Relaxed structures: Pm-3m HoMg(110) on Im-3m Ta(110)

3 cells of HoMg(110) on 8 of Ta(110), with [1-11] along [001]; the film is strained by +1.1% and +1.1% in the plane and −0.3% along its normal. The learned potential PET-MAD placed the film on the substrate, for up to three pairs of terminations. DFT then relaxed up to 6 Å on each side of the interface, with the rest of the substrate held and the rest of the film rigid, and the same atoms of each slab alone.

The interface (15 Ho, 15 Mg and 40 Ta atoms), relaxed in r2SCAN+rVV10:
70
Lattice="3.8036 5.3791 0 -7.6072 5.3791 0 0 0 35.84" pbc="T T F"
Ta -0.95 2.687 6.612
Ta -4.754 5.377 6.612
Ta -1.901 5.377 6.612
Ta 0.952 5.377 6.612
Ta -5.705 8.066 6.612
Ta -2.852 8.066 6.612
Ta 0.001 8.066 6.612
Ta -3.803 10.756 6.612
Ta -1.902 1.344 8.818
Ta 0.951 1.344 8.818
Ta -5.705 4.034 8.818
Ta -2.852 4.034 8.818
Ta 0 4.034 8.818
Ta 2.853 4.034 8.818
Ta -3.803 6.723 8.818
Ta -0.951 6.723 8.818
Ta 0 0 11.182
Ta -3.804 2.69 11.182
Ta -0.951 2.69 11.182
Ta 1.902 2.69 11.182
Ta -4.755 5.379 11.182
Ta -1.902 5.379 11.182
Ta 0.951 5.379 11.182
Ta -2.853 8.069 11.182
Ta -1.902 1.345 13.473
Ta -5.705 4.034 13.485
Ta -2.851 4.045 13.488
Ta 0 4.035 13.498
Ta -6.645 6.712 13.511
Ta -3.804 6.724 13.473
Ta -0.962 6.737 13.511
Ta -4.756 9.403 13.488
Ta -0.981 2.687 15.731
Ta -4.745 5.387 15.717
Ta 0.981 5.383 15.732
Ta -2.862 8.061 15.717
Ta -3.751 2.722 15.765
Ta 1.874 2.666 15.794
Ta 3.751 5.347 15.765
Ta -1.873 5.403 15.795
Mg 0 4.037 18.318
Mg -6.317 6.173 18.32
Mg -1.29 7.282 18.321
Ho -1.902 1.348 18.441
Ho -3.314 4.726 18.45
Ho -4.294 8.729 18.45
Mg -3.8 6.728 21.042
Ho 0.655 2.288 21.098
Mg -2.529 3.095 21.134
Ho -5.702 4.039 21.089
Mg 2.537 4.984 21.135
Ho -0.646 5.791 21.099
Ho -1.898 1.35 23.724
Mg 0.004 4.039 23.724
Ho -3.166 4.936 23.724
Mg -6.336 5.832 23.724
Mg -1.264 7.625 23.724
Ho -4.434 8.522 23.724
Ho 0.637 2.247 26.444
Mg -2.528 3.144 26.356
Ho -5.702 4.04 26.444
Mg 2.543 4.938 26.356
Ho -0.631 5.833 26.444
Mg -3.796 6.731 26.356
Ho -1.901 1.35 28.953
Ho -3.169 4.936 28.953
Ho -4.437 8.522 28.953
Mg 0.001 4.042 29.112
Mg -6.338 5.835 29.112
Mg -1.267 7.628 29.112

The strained slab of Pm-3m HoMg(110) alone (15 Ho and 15 Mg atoms), relaxed in r2SCAN+rVV10:
30
Lattice="3.8036 5.3791 0 -7.6072 5.3791 0 0 0 24" pbc="T T F"
Mg 0.008 4.039 6.632
Mg -6.332 5.832 6.632
Mg -1.26 7.625 6.632
Ho -1.894 1.35 6.906
Ho -3.162 4.936 6.906
Ho -4.43 8.522 6.906
Ho 0.642 2.247 9.28
Ho -5.697 4.04 9.28
Ho -0.626 5.832 9.28
Mg -2.527 3.143 9.437
Mg 2.544 4.936 9.437
Mg -3.795 6.729 9.437
Ho -1.894 1.349 12.002
Mg 0.008 4.039 12.002
Ho -3.162 4.936 12.002
Mg -6.332 5.832 12.002
Mg -1.26 7.625 12.002
Ho -4.43 8.522 12.002
Mg -2.524 3.144 14.634
Mg 2.547 4.937 14.634
Mg -3.792 6.73 14.634
Ho 0.641 2.247 14.722
Ho -5.698 4.04 14.722
Ho -0.627 5.833 14.722
Ho -1.897 1.35 17.231
Ho -3.165 4.936 17.231
Ho -4.433 8.522 17.231
Mg 0.005 4.042 17.39
Mg -6.334 5.835 17.39
Mg -1.262 7.628 17.39
